Relaxed point defects in NdCdAsO (P4/nmm)

Each is one defect in a periodic cell, named by the atoms that it adds and removes. Nearby atoms may have rearranged, and its site needn't be the most stable one. Unless it was free, the lattice is the bulk crystal's, which may come from another functional.

One interstitial Cd atom (As16Cd17Nd16O16, charge +2), relaxed in r2SCAN:
65
Lattice="-8.3501 -8.3501 0 8.3501 -8.3501 0 0 -8.3501 9.26" pbc="T T T"
O 3.131 -11.549 0.015
O -5.22 -11.411 0.013
Nd 0.943 -15.655 0.947
Nd -3.028 -7.305 0.956
Nd -3.096 -11.462 1.095
Nd 0.996 -11.502 1.096
Nd 5.256 -11.498 1.096
Nd 1.06 -7.305 1.073
Nd 5.19 -7.304 1.076
Nd 0.998 -3.107 1.095
As -1.028 -17.802 2.733
As -1.031 -13.511 2.733
As -1.054 -9.45 2.729
As -1.056 -5.163 2.729
As -5.22 -13.521 2.813
As 3.127 -13.277 2.774
As -5.226 -9.694 2.783
As 3.127 -9.436 2.806
Cd 3.132 -15.66 3.312
Cd -1.126 -15.655 4.326
Cd -0.953 -7.307 4.32
Cd 1.026 -17.76 4.582
Cd 1.03 -13.555 4.576
Cd 5.238 -13.556 4.569
Cd -3.121 -13.548 4.569
Cd -1.036 -11.481 4.605
Cd 7.31 -11.481 4.606
Cd -3.109 -9.41 4.569
Cd 1.04 -9.41 4.572
Cd 5.226 -9.412 4.564
Cd 3.134 -7.304 4.602
Cd 1.037 -5.2 4.569
Cd -5.216 -11.543 4.823
Cd 3.134 -11.42 4.807
Cd 3.138 -15.657 6.03
As -3.067 -15.659 6.338
As 0.988 -7.304 6.343
As 1.005 -19.816 6.44
As 0.698 -15.655 6.362
As 5.577 -15.657 6.354
As -3.081 -11.462 6.434
As 1.01 -11.5 6.436
As 5.263 -11.498 6.43
Nd -1.061 -21.887 8.082
Nd -1.03 -17.776 8.08
Nd -5.216 -17.721 8.095
Nd -5.216 -13.588 8.097
Nd -1.03 -13.534 8.08
Nd -1.061 -9.422 8.083
Nd 3.127 -17.874 8.25
Nd 3.127 -13.437 8.248
O -3.136 -21.898 9.25
O 1.025 -21.923 9.18
O -1.046 -19.831 9.215
O 1.037 -17.763 9.246
O -3.116 -17.738 9.185
O -5.215 -15.655 9.229
O -0.996 -15.655 9.175
O 3.127 -15.655 9.186
O 7.248 -15.655 9.191
O -3.115 -13.572 9.186
O 1.038 -13.546 9.248
O -1.045 -11.479 9.214
O 1.025 -9.387 9.179
O 5.215 -17.761 9.251

One interstitial Cd atom (As16Cd17Nd16O16, charge +1, atomic moments summing to 0.5 μB), loosely relaxed in r2SCAN:
65
Lattice="-8.3501 -8.3501 0 8.3501 -8.3501 0 0 -8.3501 9.26" pbc="T T T"
O 1.038 -9.408 0.022
O -1.021 -7.305 0.004
O 1.041 -5.204 0.013
Nd 0.966 -15.656 0.925
Nd -3.09 -7.299 0.96
Nd -3.1 -11.474 1.087
Nd 1.024 -11.507 1.091
Nd 5.256 -11.485 1.066
Nd 1.042 -7.304 1.118
Nd 5.214 -7.305 1.1
Nd 1.018 -3.105 1.089
As -1.014 -17.787 2.739
As -0.999 -13.532 2.747
As 3.243 -13.261 2.663
As -5.151 -9.662 2.697
As -5.2 -13.529 2.821
As -1.047 -9.449 2.753
As 3.145 -9.418 2.813
As -1.043 -5.164 2.75
Cd 3.039 -15.627 3.358
Cd -1.095 -15.658 4.378
Cd -1.006 -7.306 4.374
Cd 1.072 -17.718 4.549
Cd 1.094 -13.617 4.546
Cd -1.028 -19.821 4.614
Cd -3.108 -13.553 4.586
Cd 5.227 -13.577 4.576
Cd -1.018 -11.497 4.614
Cd -3.127 -9.386 4.572
Cd 1.047 -9.424 4.571
Cd 5.235 -9.411 4.579
Cd 3.123 -7.303 4.606
Cd 1.045 -5.191 4.57
Cd 3.151 -11.459 4.74
Cd -5.2 -11.503 4.76
Cd 2.977 -15.646 5.966
As -3.113 -15.662 6.345
As 0.963 -7.309 6.331
As 1.044 -19.794 6.415
As 5.428 -15.661 6.394
As -3.079 -11.456 6.421
As 1.054 -11.54 6.407
As 5.264 -11.502 6.422
As 0.573 -15.69 6.499
Nd -1.059 -21.895 8.078
Nd -1.037 -17.762 8.125
Nd -5.209 -17.743 8.073
Nd -5.211 -13.568 8.07
Nd -1.03 -13.558 8.11
Nd -1.057 -9.412 8.072
Nd 3.122 -17.818 8.262
Nd 3.128 -13.483 8.262
O 1.036 -21.919 9.162
O 3.136 -19.873 9.231
O -5.214 -19.784 9.247
O -1.032 -19.845 9.223
O -3.129 -17.75 9.188
O 5.226 -17.738 9.241
O -5.225 -15.656 9.177
O 7.261 -15.655 9.184
O -3.121 -13.561 9.166
O -1.025 -11.471 9.204
O 1.036 -9.394 9.159
O 3.127 -15.651 9.258
O 5.225 -13.566 9.251

O in place of one Nd atom (As16Cd16Nd15O17, charge -3), loosely relaxed in r2SCAN:
64
Lattice="-8.3501 -8.3501 0 8.3501 -8.3501 0 0 -8.3501 9.26" pbc="T T T"
O 1.043 -9.348 0.046
O -1.037 -7.298 0.041
O 3.125 -7.297 0.044
O 1.043 -5.252 0.019
O -3.147 -13.581 0.076
O 1.05 -13.351 0.145
O -5.194 -11.59 0.141
O -1.032 -11.451 0.058
O 3.122 -11.446 0.062
O -3.104 -9.443 0.076
O 5.185 -9.431 0.057
O -3.11 -5.224 0.081
O -1.061 -3.234 0.136
O 1.053 -1.349 0.085
Nd -3.091 -11.524 1.176
Nd 5.175 -11.509 1.171
Nd 1.044 -11.433 1.216
Nd -3.172 -7.32 1.151
Nd 1.043 -7.299 1.151
Nd 5.256 -7.318 1.151
Nd 1.046 -3.217 1.247
As -1.129 -17.8 2.844
As -5.14 -9.449 2.846
As -1.18 -9.41 2.815
As 3.262 -9.412 2.81
As -1.125 -13.525 2.864
As 3.212 -13.521 2.859
As -5.286 -13.676 3.018
As -0.976 -5.32 3.012
Cd 1.043 -9.542 4.23
Cd 1.043 -17.648 4.456
Cd 1.047 -13.522 4.516
Cd -1.054 -15.64 4.574
Cd 3.144 -15.641 4.569
Cd -1.067 -19.794 4.723
Cd -3.101 -17.762 4.745
Cd -3.155 -13.584 4.728
Cd 5.243 -13.584 4.72
Cd -7.306 -13.415 4.747
Cd -1.12 -11.496 4.71
Cd 3.218 -11.493 4.698
Cd -5.191 -11.443 4.724
Cd -3.161 -9.413 4.743
Cd -1.006 -7.437 4.757
Cd 3.103 -7.44 4.756
As 1.048 -19.56 6.438
As 1.047 -15.552 6.364
As 1.055 -11.328 6.362
As -3.094 -15.671 6.482
As 5.188 -15.67 6.475
As 1.05 -7.874 6.499
As -3.137 -11.506 6.563
As 5.233 -11.501 6.56
O -7.301 -14.348 6.801
Nd -1.058 -17.753 8.207
Nd 3.15 -17.754 8.2
Nd -1.077 -13.57 8.2
Nd 3.174 -13.573 8.202
Nd -0.867 -22 8.3
Nd -5.294 -17.764 8.347
Nd -5.384 -13.644 8.294
Nd -0.954 -9.412 8.365
O -5.042 -15.685 9.191
O 7.144 -15.685 9.211

O in place of one Nd atom (As16Cd16Nd15O17, charge -5), loosely relaxed in r2SCAN:
64
Lattice="-8.3501 -8.3501 0 8.3501 -8.3501 0 0 -8.3501 9.26" pbc="T T T"
O 3.058 -11.469 0.116
O -1.172 -11.429 0.076
O -3.213 -9.513 0.126
O 0.965 -9.389 0.086
O 5.124 -9.436 0.08
O -1.169 -7.311 0.137
O 3.063 -7.338 0.098
O 0.949 -5.268 0.066
O -3.23 -5.218 0.11
O 5.106 -5.242 0.056
O -1.146 -3.201 0.059
O 3.057 -3.247 0.078
Nd -3.498 -7.371 1.123
Nd -3.211 -11.529 1.211
Nd 0.922 -11.512 1.169
Nd 5.115 -11.527 1.228
Nd 0.942 -7.324 1.2
Nd 5.174 -7.331 1.181
Nd 0.954 -3.149 1.162
Cd 0.674 -15.799 1.332
O 2.563 -14.719 1.295
As -1 -17.739 2.695
As -0.961 -13.549 2.715
As -5.224 -13.628 2.944
As 3.069 -13.591 2.934
As -5.286 -9.426 2.932
As -1.065 -9.345 2.907
As -1.084 -5.204 2.936
As 3.127 -9.355 2.981
Cd -2.851 -13.798 4.504
Cd -1.035 -19.767 4.627
Cd -2.871 -17.493 4.556
Cd -1.061 -11.509 4.613
Cd 0.814 -17.496 4.65
Cd 3.086 -15.632 4.743
Cd 0.86 -13.747 4.674
Cd -7.316 -13.557 4.716
Cd -5.198 -11.517 4.706
Cd -3.18 -9.405 4.677
Cd 1.038 -9.399 4.698
Cd -1.119 -7.271 4.712
Cd 5.133 -13.462 4.793
Cd 3.176 -11.498 4.815
Cd -5.188 -15.639 4.915
As -2.931 -15.592 6.35
As 1.036 -19.733 6.409
As -3.112 -11.514 6.444
As 5.182 -15.671 6.521
As 0.954 -11.501 6.48
As 5.367 -11.272 6.543
As 0.925 -7.303 6.509
As 0.991 -15.647 6.559
Nd -5.291 -17.928 8.094
Nd -1.171 -21.88 8.166
Nd 3.05 -17.783 8.226
Nd -1.17 -17.715 8.233
Nd -1.193 -13.64 8.211
Nd 3.026 -13.648 8.187
Nd -1.102 -9.442 8.226
Nd -5.433 -13.734 8.363
O -4.84 -15.894 8.623
O 0.819 -21.649 9.079
O 7.142 -15.666 9.227
O 0.994 -9.523 9.233

O in place of one Nd atom (As16Cd16Nd15O17, charge -4, atomic moments summing to 0.6 μB), loosely relaxed in r2SCAN:
64
Lattice="-8.3501 -8.3501 0 8.3501 -8.3501 0 0 -8.3501 9.26" pbc="T T T"
O -1.15 -11.455 0.043
O 5.127 -5.249 0.049
O -1.123 -3.192 0.043
O 3.059 -11.474 0.116
O -3.205 -9.499 0.066
O 0.973 -9.399 0.076
O 5.139 -9.426 0.056
O -1.141 -7.334 0.108
O 3.072 -7.34 0.091
O 0.967 -5.269 0.062
O -3.215 -5.225 0.106
O 3.067 -3.228 0.067
Nd -3.423 -7.383 1.119
Nd -3.193 -11.528 1.185
Nd 0.917 -11.51 1.17
Nd 5.147 -11.502 1.192
Nd 0.955 -7.332 1.195
Nd 5.187 -7.332 1.183
Nd 0.965 -3.149 1.161
Cd 0.767 -15.754 1.261
O 2.707 -14.648 1.498
As -0.986 -17.736 2.697
As -1.026 -13.572 2.732
As -5.233 -13.619 2.941
As -5.28 -9.376 2.927
As -1.1 -9.356 2.888
As -1.093 -5.229 2.888
As 2.986 -13.468 2.97
As 3.148 -9.371 2.975
Cd -1.04 -19.786 4.594
Cd -2.83 -17.455 4.563
Cd -2.892 -13.802 4.588
Cd -1.097 -11.509 4.598
Cd 0.806 -17.506 4.657
Cd 3.051 -15.611 4.747
Cd 0.773 -13.775 4.685
Cd -7.333 -13.569 4.7
Cd 5.132 -13.501 4.677
Cd -5.227 -11.5 4.695
Cd -3.195 -9.406 4.704
Cd 0.997 -9.391 4.661
Cd -1.124 -7.276 4.7
Cd -5.209 -15.656 4.881
Cd 3.169 -11.362 4.899
As 1.01 -19.761 6.423
As -3.007 -15.645 6.446
As 5.165 -15.659 6.496
As -3.138 -11.537 6.457
As 0.934 -11.514 6.456
As 5.338 -11.381 6.494
As 0.922 -7.315 6.496
As 0.975 -15.659 6.569
Nd -5.289 -17.898 8.077
Nd -1.132 -21.917 8.169
Nd 3.055 -17.783 8.22
Nd -1.141 -17.733 8.197
Nd -1.165 -13.641 8.216
Nd 3.046 -13.643 8.192
Nd -1.081 -9.432 8.217
Nd -5.388 -13.699 8.344
O -5.003 -15.873 8.788
O 0.864 -21.75 9.164
O 7.17 -15.675 9.241
O 1.004 -9.511 9.241

O in place of one Cd atom (As16Cd15Nd16O17, charge +2), loosely relaxed in r2SCAN:
64
Lattice="-8.3501 -8.3501 0 8.3501 -8.3501 0 0 -8.3501 9.26" pbc="T T T"
O 0.994 -9.358 0.016
O 3.091 -7.3 0.048
O 7.266 -7.298 0.022
O 5.19 -5.257 0.025
O 1.018 -13.539 0.058
O -1.088 -11.471 0.082
O 3.108 -11.473 0.147
O -7.297 -9.393 0.056
O -3.222 -9.403 0.071
O 5.21 -9.373 0.089
O -3.188 -5.193 0.115
O -1.083 -3.127 0.082
Nd 1.057 -15.642 1.136
Nd -3.187 -11.519 1.141
Nd -3.221 -7.309 1.141
Nd 0.979 -7.298 1.137
Nd 1.019 -3.168 1.117
Nd 0.96 -11.453 1.179
Nd 5.22 -11.46 1.214
Nd 5.212 -7.29 1.185
O -5.235 -8.091 2.568
As -0.987 -17.684 2.88
As -1.011 -13.585 2.868
As -1.146 -9.345 2.858
As 3.091 -9.331 2.916
As -1.132 -5.236 2.859
As 2.99 -13.461 3.013
As -5.267 -13.317 2.996
As -5.28 -10.065 2.952
As 2.957 -15.593 4.256
Cd -3.111 -17.675 4.641
Cd -3.061 -13.581 4.642
Cd -1.031 -11.464 4.577
Cd 7.273 -11.438 4.594
Cd 0.962 -9.323 4.64
Cd 1.066 -17.739 4.738
Cd -5.239 -15.581 4.709
Cd 5.182 -13.509 4.703
Cd -3.226 -9.536 4.669
Cd -1.188 -7.314 4.703
Cd 0.919 -5.19 4.66
Cd -0.882 -15.668 4.787
Cd 3.072 -11.367 4.814
Cd 0.936 -13.629 4.949
Cd -5.238 -11.659 5.252
As 4.871 -15.711 6.293
As -3.077 -15.63 6.473
As 5.235 -11.453 6.472
As 0.951 -11.445 6.507
As 0.957 -7.257 6.464
As 0.866 -19.724 6.571
As -2.989 -11.5 6.579
Nd -5.254 -17.756 8.15
Nd -1.06 -21.905 8.212
Nd -1.139 -17.762 8.223
Nd -1.139 -13.557 8.212
Nd 3.126 -13.568 8.179
Nd -5.246 -13.529 8.227
Nd -1.054 -9.399 8.235
Nd 3.137 -17.775 8.294
O -5.251 -15.621 9.197
O 1.005 -13.614 9.22
O 3.101 -11.516 9.224
O -1.08 -15.662 9.253

O in place of one Cd atom (As16Cd15Nd16O17, charge -2), loosely relaxed in r2SCAN:
64
Lattice="-8.3501 -8.3501 0 8.3501 -8.3501 0 0 -8.3501 9.26" pbc="T T T"
O -3.119 -13.616 0.043
O 1.105 -13.589 0.033
O -1.029 -11.493 0.027
O -7.284 -9.43 0.024
O -3.153 -9.428 0.023
O 1.046 -9.383 0.021
O 5.209 -9.384 0.017
O 1.032 -5.266 0.049
O -3.198 -5.236 0.029
O -1.048 -3.152 0.05
O -1.016 -15.667 0.056
O -1.074 -7.312 0.057
O 3.131 -7.348 0.104
Nd -3.143 -11.509 1.126
Nd 1.059 -11.483 1.111
Nd 5.189 -11.48 1.099
Nd 1.052 -3.158 1.135
Nd 1.195 -15.694 1.178
Nd -3.294 -7.339 1.168
Nd 0.993 -7.33 1.163
Nd 5.263 -7.334 1.163
O 3.129 -14.89 2.385
As -5.222 -9.631 2.772
As -0.969 -17.718 2.857
As -5.217 -13.743 2.871
As -0.97 -13.578 2.865
As 3.129 -13.116 2.885
As -1.127 -9.365 2.856
As -1.12 -5.239 2.873
As 3.125 -9.641 2.977
Cd -0.967 -19.815 4.594
Cd -3.024 -17.768 4.617
Cd -3.089 -13.617 4.624
Cd -5.213 -11.579 4.635
Cd -1.121 -11.458 4.594
Cd 0.935 -9.413 4.621
Cd -3.424 -9.166 4.644
Cd 1.01 -5.271 4.62
Cd 1.34 -17.523 4.655
Cd -0.938 -15.651 4.686
Cd 1.203 -13.592 4.722
Cd 5.053 -13.6 4.723
Cd 3.138 -7.419 4.682
Cd -1.143 -7.299 4.697
Cd 3.134 -11.365 5.157
As 1.054 -19.827 6.415
As -3.103 -15.683 6.43
As -3.134 -11.469 6.418
As 1.026 -7.338 6.433
As 1.102 -15.611 6.486
As 5.162 -15.622 6.486
As 0.889 -11.468 6.53
As 5.38 -11.471 6.533
Nd -5.22 -17.81 8.139
Nd 3.127 -17.704 8.118
Nd -5.222 -13.558 8.08
Nd -1.015 -21.964 8.197
Nd -1.055 -17.72 8.184
Nd 3.131 -13.669 8.187
Nd -1.063 -13.611 8.198
Nd -1.026 -9.38 8.191
O -5.222 -15.717 9.074
O 3.126 -19.804 9.191
O 3.132 -11.563 9.246

O in place of one Cd atom (As16Cd15Nd16O17, charge -4), loosely relaxed in r2SCAN:
64
Lattice="-8.3501 -8.3501 0 8.3501 -8.3501 0 0 -8.3501 9.26" pbc="T T T"
O 0.956 -9.365 0.017
O -1.121 -7.261 0.036
O 1.007 -5.149 0.012
Nd 1.018 -15.604 1.147
Nd 0.991 -11.463 1.107
Nd -3.207 -11.417 1.117
Nd 5.161 -11.434 1.072
Nd -3.22 -7.275 1.131
Nd 0.996 -7.267 1.085
Nd 5.17 -7.239 1.069
Nd 1.027 -3.037 1.115
As -1.086 -13.51 2.674
As -5.288 -9.417 2.716
As -1.031 -5.123 2.733
As -1.06 -17.659 2.828
As 3.053 -13.643 2.824
As -5.282 -13.547 2.806
As 3.063 -9.403 2.806
As -1.115 -9.383 2.867
Cd -0.869 -15.385 4.524
Cd -3.146 -13.534 4.495
Cd 5.206 -13.475 4.469
Cd -1.065 -7.244 4.533
Cd -1.065 -19.73 4.6
Cd -0.842 -11.704 4.614
Cd 2.867 -11.682 4.605
Cd 0.992 -9.392 4.635
Cd 5.175 -9.335 4.565
Cd 3.092 -7.286 4.613
Cd 1.012 -5.158 4.58
Cd 1.098 -17.612 4.73
Cd -3.24 -9.283 4.695
Cd -5.233 -11.376 4.761
Cd 2.928 -15.332 4.977
O 3.133 -17.54 5.876
As -3.159 -15.611 6.345
As 5.13 -11.401 6.334
As 0.891 -19.905 6.447
As 5.385 -15.384 6.419
As -3.001 -11.567 6.377
As 1.005 -7.257 6.38
As 0.785 -15.461 6.542
As 1.029 -11.401 6.488
Nd -1.091 -21.86 8.136
Nd -5.276 -17.69 8.091
Nd -1.083 -17.671 8.123
Nd 3.065 -17.683 8.091
Nd -5.243 -13.531 8.104
Nd -1.079 -13.513 8.119
Nd 3.058 -13.505 8.095
Nd -1.075 -9.337 8.105
O 1.021 -21.888 9.234
O 3.085 -19.827 9.234
O -3.186 -17.691 9.21
O 5.193 -17.69 9.225
O -5.267 -15.609 9.211
O 3.081 -15.574 9.227
O 5.137 -13.497 9.228
O 3.087 -11.432 9.193
O 0.996 -9.316 9.222
O -1.073 -23.963 9.257
O -1.106 -19.764 9.251
O -3.186 -13.542 9.253
O -1.082 -11.405 9.256

As in place of one O atom (As17Cd16Nd16O15, charge -1), loosely relaxed in r2SCAN:
64
Lattice="-8.3501 -8.3501 0 8.3501 -8.3501 0 0 -8.3501 9.26" pbc="T T T"
O 0.941 -13.471 0.001
O -1.04 -11.479 0
O 3.138 -11.414 0.039
O 5.215 -9.387 0.001
As -5.25 -7.303 0.034
O 3.14 -3.197 0.038
O -1.039 -3.131 0.003
Nd -3.101 -11.477 1.132
Nd 1.022 -11.483 1.13
Nd 5.249 -11.482 1.134
Nd 1.069 -7.305 1.105
Nd 5.189 -7.305 1.12
Nd 1.024 -3.126 1.13
Nd -2.86 -7.307 1.215
Nd 0.743 -15.648 1.279
As -1.06 -17.76 2.84
As 3.125 -13.572 2.758
As -1.066 -13.548 2.84
As -5.228 -9.387 2.756
As -1.015 -9.397 2.833
As -1.016 -5.209 2.833
As -5.214 -13.595 2.851
As 3.135 -9.364 2.852
Cd -1.038 -19.837 4.64
Cd -3.14 -17.728 4.648
Cd 1.067 -17.736 4.594
Cd 3.14 -15.654 4.572
Cd 1.064 -13.575 4.592
Cd 5.205 -13.58 4.575
Cd -1.039 -11.471 4.639
Cd 3.138 -11.517 4.578
Cd -5.211 -11.444 4.578
Cd -3.147 -9.379 4.569
Cd -5.215 -15.654 4.706
Cd -1.075 -15.656 4.694
Cd -7.291 -13.587 4.651
Cd -3.139 -13.582 4.653
Cd 1.06 -9.372 4.655
Cd -1.009 -7.305 4.693
As 1.043 -19.813 6.421
As 1.081 -15.656 6.402
As 5.201 -15.657 6.402
As -3.112 -11.455 6.419
As 1.04 -11.5 6.421
As 5.239 -11.502 6.42
As -3.125 -15.657 6.494
As 1.051 -7.305 6.498
Nd -5.205 -17.999 8.016
Nd -5.198 -13.31 8.014
Nd -1.034 -21.894 8.123
Nd -1.03 -17.775 8.113
Nd 3.145 -17.726 8.133
Nd 3.145 -13.585 8.132
Nd -1.03 -13.535 8.114
Nd -1.033 -9.417 8.125
O 1.06 -17.738 9.249
O -0.956 -15.654 9.196
O 3.137 -15.655 9.249
O 7.229 -15.656 9.228
O 1.061 -13.572 9.25
O -3.026 -13.469 9.246
O -3.023 -17.836 9.252
O 5.215 -13.574 9.258
O 0.949 -9.495 9.251

As in place of one Nd atom (As17Cd16Nd15O16, charge -4), loosely relaxed in r2SCAN:
64
Lattice="-8.3501 -8.3501 0 8.3501 -8.3501 0 0 -8.3501 9.26" pbc="T T T"
O -1.099 -11.43 0.022
O 0.992 -9.392 0.007
O 0.992 -5.222 0.007
O -1.099 -3.183 0.021
O -3.126 -13.591 0.089
O -5.206 -11.535 0.148
O 3.145 -11.427 0.147
O -3.1 -9.43 0.066
O 5.224 -9.372 0.09
O 3.115 -7.305 0.058
O -3.099 -5.183 0.065
Nd 1.011 -11.492 1.124
Nd -3.157 -7.306 1.126
Nd 0.994 -7.307 1.104
Nd 1.01 -3.122 1.126
As 0.283 -15.656 1.2
Nd -3.113 -11.493 1.22
Nd 5.238 -11.471 1.22
Nd 5.204 -7.306 1.167
As -0.82 -17.444 2.549
As -0.821 -13.868 2.55
As 3.222 -13.533 2.831
As -5.133 -9.428 2.829
As -5.24 -13.608 2.868
As -1.033 -9.373 2.89
As 3.108 -9.354 2.867
As -1.033 -5.237 2.893
Cd 1.032 -17.742 4.506
Cd 1.036 -13.57 4.505
Cd -3.027 -13.515 4.505
Cd 5.328 -9.443 4.491
Cd 3.138 -15.657 4.561
Cd -1.165 -11.582 4.611
Cd 7.182 -11.378 4.615
Cd -5.2 -15.656 4.704
Cd -1.047 -15.653 4.679
Cd -7.323 -13.548 4.683
Cd 5.221 -13.537 4.712
Cd -5.18 -11.491 4.659
Cd 3.176 -11.468 4.66
Cd -3.129 -9.428 4.705
Cd 1.028 -9.413 4.685
Cd -1.043 -7.306 4.713
As 0.983 -19.754 6.365
As -3.104 -15.659 6.404
As 1.093 -15.657 6.395
As 0.985 -11.556 6.364
As 5.196 -15.662 6.47
As 1.051 -7.304 6.483
As 5.043 -11.591 6.652
As -3.309 -11.369 6.65
Nd -1.063 -21.817 8.11
Nd -1.1 -17.756 8.111
Nd -1.099 -13.557 8.11
Nd -1.063 -9.496 8.11
Nd 3.147 -17.774 8.22
Nd -5.233 -17.743 8.224
Nd -5.232 -13.569 8.225
Nd 3.147 -13.538 8.219
O 1.015 -21.586 8.979
O 1.015 -9.729 8.98
O -4.956 -15.656 9.064
O 7.274 -15.656 9.103
O -1.067 -15.656 9.23

As in place of one Nd atom (As17Cd16Nd15O16, charge -6), loosely relaxed in r2SCAN:
64
Lattice="-8.3501 -8.3501 0 8.3501 -8.3501 0 0 -8.3501 9.26" pbc="T T T"
O 1.026 -9.392 0.036
O 3.136 -7.288 0.024
O -3.184 -13.535 0.124
O -5.181 -11.524 0.128
O -1.084 -11.418 0.114
O -3.08 -9.417 0.127
O -3.081 -5.186 0.108
O -1.078 -3.173 0.099
O 3.167 -11.447 0.193
O 5.181 -9.439 0.181
Nd -3.149 -7.328 1.123
Nd 1.034 -7.287 1.094
Nd 1.064 -3.093 1.143
Nd 1.023 -11.495 1.161
Nd 5.227 -7.293 1.151
As 0.749 -15.385 1.329
Nd -3.113 -11.495 1.252
Nd 5.238 -11.497 1.277
As -0.524 -17.254 2.449
As 2.642 -14.078 2.45
As -0.799 -13.793 2.532
As -0.947 -5.259 2.848
As -5.266 -13.638 2.907
As -5.069 -9.563 2.894
As 3.063 -9.37 2.875
As -1.021 -9.324 2.944
Cd 4.991 -13.557 4.19
Cd 5.449 -9.383 4.237
Cd 1.005 -17.844 4.531
Cd 3.058 -15.751 4.54
Cd -3.005 -13.515 4.477
Cd -1.133 -11.582 4.547
Cd -0.95 -15.606 4.632
Cd 1.123 -13.508 4.583
Cd 7.088 -11.463 4.634
Cd -5.182 -15.692 4.737
Cd -7.321 -13.555 4.741
Cd 3.353 -11.491 4.694
Cd 1.045 -9.411 4.72
Cd -5.143 -11.538 4.754
Cd -3.098 -9.421 4.798
Cd -1.06 -7.236 4.762
As -3.028 -15.657 6.336
As 5.096 -15.481 6.304
As 0.975 -19.759 6.389
As 1.085 -15.684 6.444
As 1.029 -11.546 6.371
As 1.066 -7.309 6.524
As 5.219 -11.452 6.731
As -3.256 -11.369 6.719
Nd -1.095 -21.878 8.181
Nd -5.156 -17.789 8.167
Nd -1.092 -17.782 8.154
Nd -5.205 -13.551 8.234
Nd -1.075 -13.526 8.159
Nd 3.189 -13.508 8.166
Nd -1.053 -9.414 8.222
Nd 3.172 -17.791 8.262
O 1.038 -21.464 8.874
O 6.834 -15.671 8.864
O 1.08 -9.751 8.943
O -4.869 -15.679 8.952
O -1.048 -15.644 9.25
O 1.038 -13.554 9.251

As in place of one Nd atom (As17Cd16Nd15O16, charge -1, atomic moments summing to 0.6 μB), loosely relaxed in r2SCAN:
64
Lattice="-8.3501 -8.3501 0 8.3501 -8.3501 0 0 -8.3501 9.26" pbc="T T T"
O -3.136 -13.567 0.009
O -5.211 -11.498 0.027
O -1.032 -11.485 0.015
O 3.123 -11.481 0.016
O -3.128 -9.389 0.025
O 1.045 -9.397 0.029
O 5.221 -9.384 0.024
O -1.044 -7.304 0.03
O 3.136 -7.304 0.033
O -3.121 -5.214 0.011
O 1.045 -5.222 0.026
O -1.048 -3.144 0.025
As 1.025 -15.539 0.48
Nd -3.134 -11.481 1.148
Nd 1.043 -11.5 1.141
Nd 5.219 -11.477 1.147
Nd -3.162 -7.298 1.141
Nd 5.245 -7.297 1.143
Nd 1.043 -3.109 1.144
Nd 1.043 -7.305 1.153
As -1.086 -17.774 2.837
As -5.214 -13.574 2.842
As -1.087 -13.539 2.836
As 3.178 -13.522 2.825
As -5.173 -9.439 2.828
As -1.032 -9.396 2.841
As 3.124 -9.392 2.836
As -1.044 -5.225 2.842
Cd 1.05 -17.734 4.532
Cd 1.049 -13.583 4.532
Cd -1.033 -15.656 4.581
Cd 3.128 -15.656 4.555
Cd -3.126 -13.556 4.649
Cd 5.216 -13.55 4.637
Cd -3.128 -9.41 4.629
Cd 1.046 -9.393 4.643
Cd 5.219 -9.403 4.638
Cd 1.044 -5.22 4.627
Cd -1.057 -19.821 4.658
Cd -5.223 -15.656 4.654
Cd -5.199 -11.476 4.663
Cd -1.052 -11.492 4.655
Cd 3.146 -11.487 4.655
Cd -1.035 -7.308 4.655
As 1.048 -19.819 6.435
As -3.116 -15.656 6.44
As 1.054 -15.662 6.397
As 5.204 -15.657 6.425
As 1.048 -11.51 6.427
As -3.123 -11.472 6.5
As 5.218 -11.474 6.498
As 1.049 -7.301 6.484
Nd -1.094 -21.883 8.108
Nd -5.16 -13.543 8.114
Nd -5.223 -17.755 8.17
Nd -1.041 -17.735 8.168
Nd 3.136 -17.735 8.166
Nd -1.031 -13.571 8.162
Nd 3.125 -13.569 8.16
Nd -1.032 -9.413 8.163
O 1.042 -21.944 9.227
O -5.193 -15.623 9.219
O 7.297 -15.619 9.228
O 1.042 -9.485 9.205

As in place of one Nd atom (As17Cd16Nd15O16, charge -3, atomic moments summing to 0.6 μB), loosely relaxed in r2SCAN:
64
Lattice="-8.3501 -8.3501 0 8.3501 -8.3501 0 0 -8.3501 9.26" pbc="T T T"
O -1.087 -11.428 0.019
O 1.011 -9.385 0.007
O 3.119 -7.304 0.034
O 1.011 -5.228 0.005
O -1.087 -3.187 0.018
O -3.125 -13.584 0.051
O -5.208 -11.529 0.105
O 3.139 -11.433 0.106
O -3.103 -9.423 0.061
O 5.224 -9.378 0.054
O -3.103 -5.19 0.059
Nd 1.015 -11.482 1.13
Nd -3.157 -7.306 1.132
Nd 1.013 -7.306 1.113
Nd 5.206 -7.305 1.14
Nd 1.016 -3.132 1.128
Nd -3.122 -11.488 1.185
Nd 5.226 -11.476 1.182
As 0.211 -15.66 1.274
As -0.913 -17.527 2.617
As -0.912 -13.795 2.62
As 3.197 -13.53 2.825
As -5.153 -9.437 2.825
As -5.224 -13.601 2.859
As -1.033 -9.373 2.896
As 3.124 -9.357 2.858
As -1.035 -5.232 2.898
Cd 1.039 -17.752 4.519
Cd 3.131 -15.658 4.545
Cd 1.04 -13.56 4.519
Cd -3.047 -13.532 4.528
Cd 5.303 -9.422 4.516
Cd -5.186 -11.492 4.648
Cd -1.136 -11.548 4.629
Cd 3.165 -11.468 4.646
Cd 7.216 -11.414 4.635
Cd -5.202 -15.654 4.695
Cd -1.022 -15.655 4.674
Cd -7.309 -13.556 4.675
Cd 5.208 -13.548 4.69
Cd -3.14 -9.417 4.687
Cd 1.04 -9.404 4.678
Cd -1.041 -7.304 4.715
As 1.007 -19.769 6.387
As -3.086 -15.658 6.391
As 1.1 -15.658 6.395
As 1.004 -11.539 6.386
As 5.197 -15.659 6.462
As 1.058 -7.302 6.484
As 5.1 -11.527 6.58
As -3.256 -11.428 6.589
Nd -1.044 -21.816 8.106
Nd -1.088 -17.744 8.129
Nd -1.089 -13.57 8.126
Nd -1.045 -9.499 8.105
Nd 3.146 -17.769 8.187
Nd -5.256 -17.72 8.237
Nd -5.256 -13.593 8.238
Nd 3.145 -13.542 8.185
O 1 -9.681 9.048
O 0.999 -21.636 9.053
O -4.971 -15.657 9.095
O 7.292 -15.659 9.116
O -1.057 -15.656 9.251
